Relaxed structures: P63/mmc Ta2AlC(0001) on P63mc AlN(11-20)

10 cells of Ta2AlC(0001) on 3 of AlN(11-20), with [1-100] along [1-100]; the film is strained by +1.1% and −2.8% in the plane and +1.0% along its normal. The learned potential PET-MAD placed the film on the substrate, for up to three pairs of terminations. DFT then relaxed up to 6 Å on each side of the interface, with the rest of the substrate held and the rest of the film rigid, and the same atoms of each slab alone.

The interface (92 Al, 20 C, 72 N and 40 Ta atoms), relaxed in r2SCAN+rVV10:
224
Lattice="0 5.3721 0 -14.9154 0 0 0 0 44.8" pbc="T T F"
N -11.808 0.896 6.952
N -6.837 0.896 6.952
N -1.865 0.896 6.952
N -14.293 4.478 6.953
N -9.321 4.478 6.953
N -4.349 4.478 6.953
Al -10.046 0.734 7.123
Al -5.074 0.734 7.123
Al -0.102 0.734 7.123
Al -12.53 4.64 7.12
Al -7.559 4.64 7.12
Al -2.587 4.64 7.12
Al -12.428 1.804 8.435
Al -7.456 1.804 8.435
Al -2.484 1.804 8.435
Al -9.943 3.568 8.434
Al -4.971 3.568 8.434
Al 0.001 3.568 8.434
N -14.324 1.79 8.473
N -9.353 1.79 8.473
N -4.381 1.79 8.473
N -11.838 3.582 8.471
N -6.867 3.582 8.471
N -1.895 3.582 8.471
N -11.853 0.905 10.028
Al -9.953 0.891 10.047
N -6.881 0.905 10.028
Al -4.981 0.891 10.047
N -1.909 0.905 10.028
Al -0.009 0.891 10.047
N -14.338 4.468 10.027
Al -12.438 4.482 10.046
N -9.366 4.468 10.027
Al -7.466 4.482 10.046
N -4.395 4.468 10.027
Al -2.494 4.482 10.046
N -14.333 1.79 11.58
Al -12.438 1.794 11.582
N -9.361 1.79 11.58
Al -7.466 1.794 11.582
N -4.39 1.79 11.58
Al -2.494 1.794 11.582
N -11.848 3.582 11.58
Al -9.952 3.579 11.582
N -6.876 3.582 11.58
Al -4.98 3.579 11.582
N -1.904 3.582 11.58
Al -0.009 3.579 11.582
N -11.849 0.895 13.129
Al -9.952 0.895 13.129
N -6.878 0.895 13.129
Al -4.98 0.895 13.129
N -1.906 0.895 13.129
Al -0.008 0.895 13.129
N -14.335 4.477 13.129
Al -12.438 4.477 13.129
N -9.364 4.477 13.129
Al -7.466 4.477 13.129
N -4.392 4.477 13.129
Al -2.494 4.477 13.129
N -14.335 1.791 14.68
Al -12.438 1.791 14.68
N -9.364 1.791 14.68
Al -7.466 1.791 14.68
N -4.392 1.791 14.68
Al -2.494 1.791 14.68
N -11.849 3.581 14.68
Al -9.952 3.581 14.68
N -6.878 3.581 14.68
Al -4.98 3.581 14.68
N -1.906 3.581 14.68
Al -0.008 3.581 14.68
N -11.849 0.895 16.23
Al -9.952 0.895 16.23
N -6.878 0.895 16.23
Al -4.98 0.895 16.23
N -1.906 0.895 16.23
Al -0.008 0.895 16.23
N -14.335 4.477 16.23
Al -12.438 4.477 16.23
N -9.364 4.477 16.23
Al -7.466 4.477 16.23
N -4.392 4.477 16.23
Al -2.494 4.477 16.23
N -14.335 1.791 17.781
Al -12.438 1.791 17.781
N -9.364 1.791 17.781
Al -7.466 1.791 17.781
N -4.392 1.791 17.781
Al -2.494 1.791 17.781
N -11.849 3.581 17.781
Al -9.952 3.581 17.781
N -6.878 3.581 17.781
Al -4.98 3.581 17.781
N -1.906 3.581 17.781
Al -0.008 3.581 17.781
N -11.846 0.891 19.326
Al -9.951 0.906 19.347
Al -4.986 0.908 19.346
N -1.901 0.88 19.308
Al 0 0.886 19.348
N -14.319 4.471 19.329
Al -12.427 4.47 19.337
N -9.363 4.483 19.336
N -4.405 4.485 19.328
Al -2.506 4.478 19.285
N -6.885 0.914 19.35
Al -7.467 4.486 19.365
Al -2.493 1.778 20.84
N -1.869 3.534 20.762
N -14.325 1.765 20.938
Al -12.427 1.765 20.884
N -9.38 1.812 20.919
Al -7.485 1.82 20.894
N -4.388 1.813 20.906
Al -14.9 3.556 20.858
N -11.865 3.564 20.891
Al -9.962 3.608 20.891
Al -5.003 3.594 20.882
N -6.887 3.615 20.972
Al -2.454 4.458 22.217
N -1.867 0.817 22.323
N -4.343 4.546 22.343
N -11.868 0.806 22.402
N -6.858 0.944 22.432
N -9.326 4.539 22.412
Al -14.912 0.879 22.525
Al -9.965 0.931 22.505
Al -4.989 0.931 22.484
N -14.398 4.435 22.457
Al -12.484 4.399 22.487
Al -7.441 4.53 22.593
N -2.174 3.35 23.72
Al -2.48 1.502 23.924
Al -12.426 1.693 23.935
Al -7.421 1.848 23.944
N -11.81 3.4 23.88
Al -9.991 3.639 23.871
Al -4.087 3.673 23.935
Al -0.33 3.656 23.945
N -4.409 1.769 24.081
N -9.334 1.855 24.06
N -14.418 1.722 24.265
N -7.073 3.772 24.36
Ta -5.584 2.944 25.944
Ta -9.986 0.51 26.027
Ta -4.01 0.461 26.028
Ta -6.998 0.28 26.118
Ta -0.937 0.511 26.078
Ta -8.482 3.042 26.061
Ta -2.429 3.216 26.13
Ta -11.577 3.257 26.078
Ta -13.038 0.512 26.208
Ta -14.414 3.13 26.274
C -7.007 2.137 27.331
C -10.031 2.244 27.302
C -3.977 2.238 27.265
C -5.486 4.806 27.264
C -8.522 4.852 27.288
C -2.515 4.947 27.323
C -11.468 4.96 27.349
C -1.034 2.236 27.416
C -12.933 2.23 27.471
C -14.474 4.915 27.466
Ta -11.447 1.309 28.631
Ta -8.503 1.273 28.582
Ta -5.498 1.272 28.562
Ta -2.538 1.294 28.596
Ta -6.994 3.947 28.604
Ta -9.974 3.979 28.581
Ta -4.037 3.961 28.566
Ta -14.469 1.332 28.707
Ta -12.942 4.025 28.676
Ta -1.057 4.019 28.667
Al -12.965 0.378 30.86
Al -9.982 0.378 30.86
Al -6.999 0.378 30.86
Al -4.016 0.378 30.86
Al -1.033 0.378 30.86
Al -14.457 3.064 30.86
Al -11.474 3.064 30.86
Al -8.491 3.064 30.86
Al -5.508 3.064 30.86
Al -2.525 3.064 30.86
Ta -14.458 1.296 33.101
Ta -11.475 1.296 33.101
Ta -8.491 1.296 33.101
Ta -5.508 1.296 33.101
Ta -2.525 1.296 33.101
Ta -12.966 3.982 33.101
Ta -9.983 3.982 33.101
Ta -7 3.982 33.101
Ta -4.017 3.982 33.101
Ta -1.034 3.982 33.101
C -12.965 2.2 34.38
C -9.982 2.2 34.38
C -6.999 2.2 34.38
C -4.016 2.2 34.38
C -1.033 2.2 34.38
C -14.457 4.886 34.38
C -11.474 4.886 34.38
C -8.491 4.886 34.38
C -5.508 4.886 34.38
C -2.525 4.886 34.38
Ta -12.967 0.421 35.642
Ta -9.984 0.421 35.642
Ta -7.001 0.421 35.642
Ta -4.018 0.421 35.642
Ta -1.035 0.421 35.642
Ta -14.459 3.107 35.642
Ta -11.476 3.107 35.642
Ta -8.493 3.107 35.642
Ta -5.509 3.107 35.642
Ta -2.526 3.107 35.642
Al -14.458 1.316 37.876
Al -11.475 1.316 37.876
Al -8.492 1.316 37.876
Al -5.509 1.316 37.876
Al -2.526 1.316 37.876
Al -12.967 4.002 37.876
Al -9.984 4.002 37.876
Al -7 4.002 37.876
Al -4.017 4.002 37.876
Al -1.034 4.002 37.876

The strained slab of P63/mmc Ta2AlC(0001) alone (20 Al, 20 C and 40 Ta atoms), relaxed in r2SCAN+rVV10:
80
Lattice="0 5.3721 0 -14.9154 0 0 0 0 25.6" pbc="T T F"
Ta -12.981 0.455 6.944
Ta -9.998 0.455 6.944
Ta -7.015 0.455 6.944
Ta -4.032 0.455 6.944
Ta -1.049 0.455 6.944
Ta -14.473 3.141 6.944
Ta -11.49 3.141 6.944
Ta -8.507 3.141 6.944
Ta -5.523 3.141 6.944
Ta -2.54 3.141 6.944
C -12.981 2.235 8.166
C -9.998 2.235 8.166
C -7.015 2.235 8.166
C -4.032 2.235 8.166
C -1.049 2.235 8.166
C -14.473 4.921 8.166
C -11.49 4.921 8.166
C -8.507 4.921 8.166
C -5.523 4.921 8.166
C -2.54 4.921 8.166
Ta -14.473 1.33 9.443
Ta -11.49 1.33 9.443
Ta -8.506 1.33 9.443
Ta -5.523 1.33 9.443
Ta -2.54 1.33 9.443
Ta -12.981 4.016 9.443
Ta -9.998 4.016 9.443
Ta -7.015 4.016 9.443
Ta -4.032 4.016 9.443
Ta -1.049 4.016 9.443
Al -12.981 0.403 11.688
Al -9.998 0.403 11.688
Al -7.015 0.403 11.688
Al -4.032 0.403 11.688
Al -1.049 0.403 11.688
Al -14.472 3.089 11.688
Al -11.489 3.089 11.688
Al -8.506 3.089 11.688
Al -5.523 3.089 11.688
Al -2.54 3.089 11.688
Ta -14.473 1.321 13.929
Ta -11.49 1.321 13.929
Ta -8.507 1.321 13.929
Ta -5.524 1.321 13.929
Ta -2.541 1.321 13.929
Ta -12.982 4.007 13.929
Ta -9.999 4.007 13.929
Ta -7.015 4.007 13.929
Ta -4.032 4.007 13.929
Ta -1.049 4.007 13.929
C -12.981 2.224 15.209
C -9.998 2.224 15.209
C -7.015 2.224 15.209
C -4.032 2.224 15.209
C -1.049 2.224 15.209
C -14.472 4.91 15.209
C -11.489 4.91 15.209
C -8.506 4.91 15.209
C -5.523 4.91 15.209
C -2.54 4.91 15.209
Ta -12.983 0.446 16.471
Ta -10 0.446 16.471
Ta -7.016 0.446 16.471
Ta -4.033 0.446 16.471
Ta -1.05 0.446 16.471
Ta -14.474 3.132 16.471
Ta -11.491 3.132 16.471
Ta -8.508 3.132 16.471
Ta -5.525 3.132 16.471
Ta -2.542 3.132 16.471
Al -14.474 1.341 18.705
Al -11.491 1.341 18.705
Al -8.508 1.341 18.705
Al -5.524 1.341 18.705
Al -2.541 1.341 18.705
Al -12.982 4.027 18.705
Al -9.999 4.027 18.705
Al -7.016 4.027 18.705
Al -4.033 4.027 18.705
Al -1.05 4.027 18.705

The interface (92 Al, 20 C, 72 N and 40 Ta atoms), relaxed in r2SCAN+rVV10:
224
Lattice="0 5.3721 0 -14.9154 0 0 0 0 44.8" pbc="T T F"
N -11.808 0.896 6.972
N -6.837 0.896 6.972
N -1.865 0.896 6.972
N -14.293 4.478 6.973
N -9.321 4.478 6.973
N -4.349 4.478 6.973
Al -10.046 0.734 7.144
Al -5.074 0.734 7.144
Al -0.102 0.734 7.144
Al -12.53 4.64 7.14
Al -7.559 4.64 7.14
Al -2.587 4.64 7.14
N -14.324 1.79 8.493
Al -12.428 1.804 8.456
N -9.353 1.79 8.493
Al -7.456 1.804 8.456
N -4.381 1.79 8.493
Al -2.484 1.804 8.456
N -11.838 3.582 8.491
Al -9.943 3.568 8.455
N -6.867 3.582 8.491
Al -4.971 3.568 8.455
N -1.895 3.582 8.491
Al 0.001 3.568 8.455
N -11.853 0.905 10.048
N -6.881 0.905 10.048
N -1.909 0.905 10.048
N -14.338 4.468 10.048
N -9.366 4.468 10.048
N -4.395 4.468 10.048
Al -9.953 0.891 10.068
Al -4.981 0.891 10.068
Al -0.009 0.891 10.068
Al -12.438 4.482 10.066
Al -7.466 4.482 10.066
Al -2.494 4.482 10.066
N -14.333 1.79 11.601
Al -12.438 1.794 11.603
N -9.361 1.79 11.601
Al -7.466 1.794 11.603
N -4.39 1.79 11.601
Al -2.494 1.794 11.603
N -11.848 3.582 11.6
Al -9.952 3.579 11.602
N -6.876 3.582 11.6
Al -4.98 3.579 11.602
N -1.904 3.582 11.6
Al -0.009 3.579 11.602
N -11.849 0.895 13.149
Al -9.952 0.895 13.149
N -6.878 0.895 13.149
Al -4.98 0.895 13.149
N -1.906 0.895 13.149
Al -0.008 0.895 13.149
N -14.335 4.477 13.149
Al -12.438 4.477 13.149
N -9.364 4.477 13.149
Al -7.466 4.477 13.149
N -4.392 4.477 13.149
Al -2.494 4.477 13.149
N -14.335 1.791 14.7
Al -12.438 1.791 14.7
N -9.364 1.791 14.7
Al -7.466 1.791 14.7
N -4.392 1.791 14.7
Al -2.494 1.791 14.7
N -11.849 3.581 14.7
Al -9.952 3.581 14.7
N -6.878 3.581 14.7
Al -4.98 3.581 14.7
N -1.906 3.581 14.7
Al -0.008 3.581 14.7
N -11.849 0.895 16.251
Al -9.952 0.895 16.251
N -6.878 0.895 16.251
Al -4.98 0.895 16.251
N -1.906 0.895 16.251
Al -0.008 0.895 16.251
N -14.335 4.477 16.251
Al -12.438 4.477 16.251
N -9.364 4.477 16.251
Al -7.466 4.477 16.251
N -4.392 4.477 16.251
Al -2.494 4.477 16.251
N -14.335 1.791 17.802
Al -12.438 1.791 17.802
N -9.364 1.791 17.802
Al -7.466 1.791 17.802
N -4.392 1.791 17.802
Al -2.494 1.791 17.802
N -11.849 3.581 17.802
Al -9.952 3.581 17.802
N -6.878 3.581 17.802
Al -4.98 3.581 17.802
N -1.906 3.581 17.802
Al -0.008 3.581 17.802
N -11.852 0.892 19.347
Al -4.981 0.897 19.345
N -4.391 4.48 19.345
Al -9.953 0.892 19.36
N -6.878 0.903 19.351
N -1.9 0.899 19.353
Al -0.004 0.898 19.363
N -14.334 4.476 19.351
Al -12.436 4.473 19.355
N -9.362 4.472 19.353
Al -7.465 4.482 19.362
Al -2.492 4.48 19.366
N -14.337 1.787 20.934
Al -12.432 1.781 20.903
N -9.366 1.778 20.915
Al -7.476 1.813 20.891
N -4.388 1.799 20.881
Al -2.496 1.8 20.896
N -11.851 3.571 20.904
Al -9.955 3.567 20.897
N -6.88 3.605 20.936
Al -4.977 3.584 20.893
N -1.902 3.592 20.931
Al -0.011 3.58 20.893
N -11.811 0.868 22.422
N -6.868 0.923 22.422
Al -4.991 0.888 22.414
N -14.324 4.5 22.43
N -4.356 4.492 22.414
Al -9.911 0.868 22.505
N -1.928 0.912 22.453
Al -0.043 0.895 22.497
N -9.379 4.445 22.453
Al -12.432 4.471 22.462
Al -7.492 4.528 22.495
Al -2.466 4.491 22.523
N -4.532 1.812 23.949
Al -7.329 1.922 23.941
Al -14.849 3.529 23.902
Al -4.971 3.641 23.943
Al -12.438 1.711 23.954
N -14.324 1.753 24.046
N -9.197 1.774 23.996
Al -2.592 1.812 23.97
N -11.958 3.522 24.004
Al -10.016 3.503 23.96
N -1.792 3.557 24.048
N -6.856 3.742 24.08
Al -5.107 1.359 25.808
Al -8.955 1.323 25.903
Al -14.452 1.42 25.95
Al -12.562 3.912 25.884
Al -7.022 4.467 25.902
Al -1.536 3.757 26.005
Al -11.635 1.086 26.224
Al -4.163 4.139 26.234
Al -2.312 1.018 26.255
Al -9.836 4.117 26.286
Ta -14.478 4.877 28.15
Ta -7.017 2.232 28.185
Ta -4.03 2.203 28.244
Ta -12.988 2.21 28.277
Ta -10.008 2.202 28.271
Ta -1.035 2.195 28.291
Ta -2.546 4.848 28.345
Ta -11.497 4.859 28.335
Ta -8.478 4.937 28.324
Ta -5.548 4.94 28.316
C -13.013 0.419 29.523
C -1.024 0.409 29.535
C -14.472 3.135 29.527
C -8.494 3.123 29.522
C -5.536 3.124 29.51
C -10.002 0.438 29.566
C -4.034 0.442 29.561
C -7.014 0.492 29.557
C -11.495 3.099 29.57
C -2.54 3.088 29.569
Ta -14.473 1.338 30.802
Ta -11.5 1.337 30.824
Ta -2.536 1.334 30.824
Ta -8.51 1.364 30.817
Ta -5.521 1.365 30.813
Ta -12.993 4.03 30.813
Ta -9.993 4.025 30.826
Ta -7.014 4.04 30.809
Ta -4.042 4.021 30.825
Ta -1.04 4.025 30.815
Al -12.983 2.267 33.05
Al -10 2.267 33.05
Al -7.017 2.267 33.05
Al -4.034 2.267 33.05
Al -1.051 2.267 33.05
Al -14.475 4.953 33.05
Al -11.492 4.953 33.05
Al -8.509 4.953 33.05
Al -5.526 4.953 33.05
Al -2.542 4.953 33.05
Ta -14.472 1.351 35.269
Ta -11.489 1.351 35.269
Ta -8.505 1.351 35.269
Ta -5.522 1.351 35.269
Ta -2.539 1.351 35.269
Ta -12.98 4.037 35.269
Ta -9.997 4.037 35.269
Ta -7.014 4.037 35.269
Ta -4.031 4.037 35.269
Ta -1.048 4.037 35.269
C -12.978 0.443 36.551
C -9.995 0.443 36.551
C -7.012 0.443 36.551
C -4.029 0.443 36.551
C -1.046 0.443 36.551
C -14.47 3.13 36.551
C -11.487 3.13 36.551
C -8.504 3.13 36.551
C -5.521 3.13 36.551
C -2.537 3.13 36.551
Ta -12.979 2.233 37.84
Ta -9.996 2.233 37.84
Ta -7.013 2.233 37.84
Ta -4.03 2.233 37.84
Ta -1.047 2.233 37.84
Ta -14.47 4.919 37.84
Ta -11.487 4.919 37.84
Ta -8.504 4.919 37.84
Ta -5.521 4.919 37.84
Ta -2.538 4.919 37.84

The strained slab of P63/mmc Ta2AlC(0001) alone (20 Al, 20 C and 40 Ta atoms), relaxed in r2SCAN+rVV10:
80
Lattice="0 5.3721 0 -14.9154 0 0 0 0 25.6" pbc="T T F"
Al -14.491 1.351 6.909
Al -11.508 1.351 6.909
Al -8.525 1.35 6.91
Al -5.541 1.35 6.909
Al -2.559 1.351 6.909
Al -12.999 4.036 6.91
Al -10.016 4.037 6.909
Al -7.033 4.037 6.909
Al -4.05 4.037 6.909
Al -1.067 4.037 6.91
Ta -13 2.257 9.147
Ta -10.017 2.257 9.146
Ta -7.034 2.257 9.146
Ta -4.051 2.257 9.146
Ta -1.068 2.257 9.147
Ta -14.492 4.943 9.146
Ta -11.508 4.943 9.147
Ta -8.525 4.943 9.147
Ta -5.542 4.943 9.147
Ta -2.559 4.943 9.147
C -13 0.485 10.413
C -10.017 0.485 10.413
C -7.034 0.485 10.413
C -4.051 0.485 10.413
C -1.068 0.485 10.413
C -14.492 3.171 10.413
C -11.509 3.171 10.413
C -8.526 3.171 10.413
C -5.543 3.171 10.413
C -2.559 3.171 10.413
Ta -14.492 1.396 11.685
Ta -11.509 1.396 11.685
Ta -8.526 1.396 11.685
Ta -5.543 1.396 11.685
Ta -2.559 1.396 11.685
Ta -13 4.082 11.685
Ta -10.017 4.082 11.685
Ta -7.034 4.082 11.685
Ta -4.051 4.082 11.685
Ta -1.068 4.082 11.685
Al -13.003 2.312 13.915
Al -10.02 2.312 13.915
Al -7.037 2.312 13.915
Al -4.054 2.312 13.915
Al -1.071 2.312 13.915
Al -14.495 4.998 13.915
Al -11.511 4.998 13.915
Al -8.528 4.998 13.915
Al -5.545 4.998 13.915
Al -2.562 4.998 13.915
Ta -14.491 1.395 16.135
Ta -11.508 1.395 16.135
Ta -8.525 1.395 16.135
Ta -5.542 1.395 16.135
Ta -2.559 1.395 16.135
Ta -13 4.081 16.135
Ta -10.017 4.081 16.135
Ta -7.034 4.081 16.135
Ta -4.051 4.081 16.135
Ta -1.067 4.081 16.135
C -12.998 0.488 17.416
C -10.015 0.488 17.416
C -7.032 0.488 17.416
C -4.049 0.488 17.416
C -1.065 0.488 17.416
C -14.489 3.174 17.416
C -11.506 3.174 17.416
C -8.523 3.174 17.416
C -5.54 3.174 17.416
C -2.557 3.174 17.416
Ta -12.999 2.278 18.705
Ta -10.015 2.278 18.705
Ta -7.032 2.278 18.705
Ta -4.049 2.278 18.705
Ta -1.066 2.278 18.705
Ta -14.49 4.964 18.705
Ta -11.507 4.964 18.705
Ta -8.524 4.964 18.705
Ta -5.541 4.964 18.705
Ta -2.558 4.964 18.705
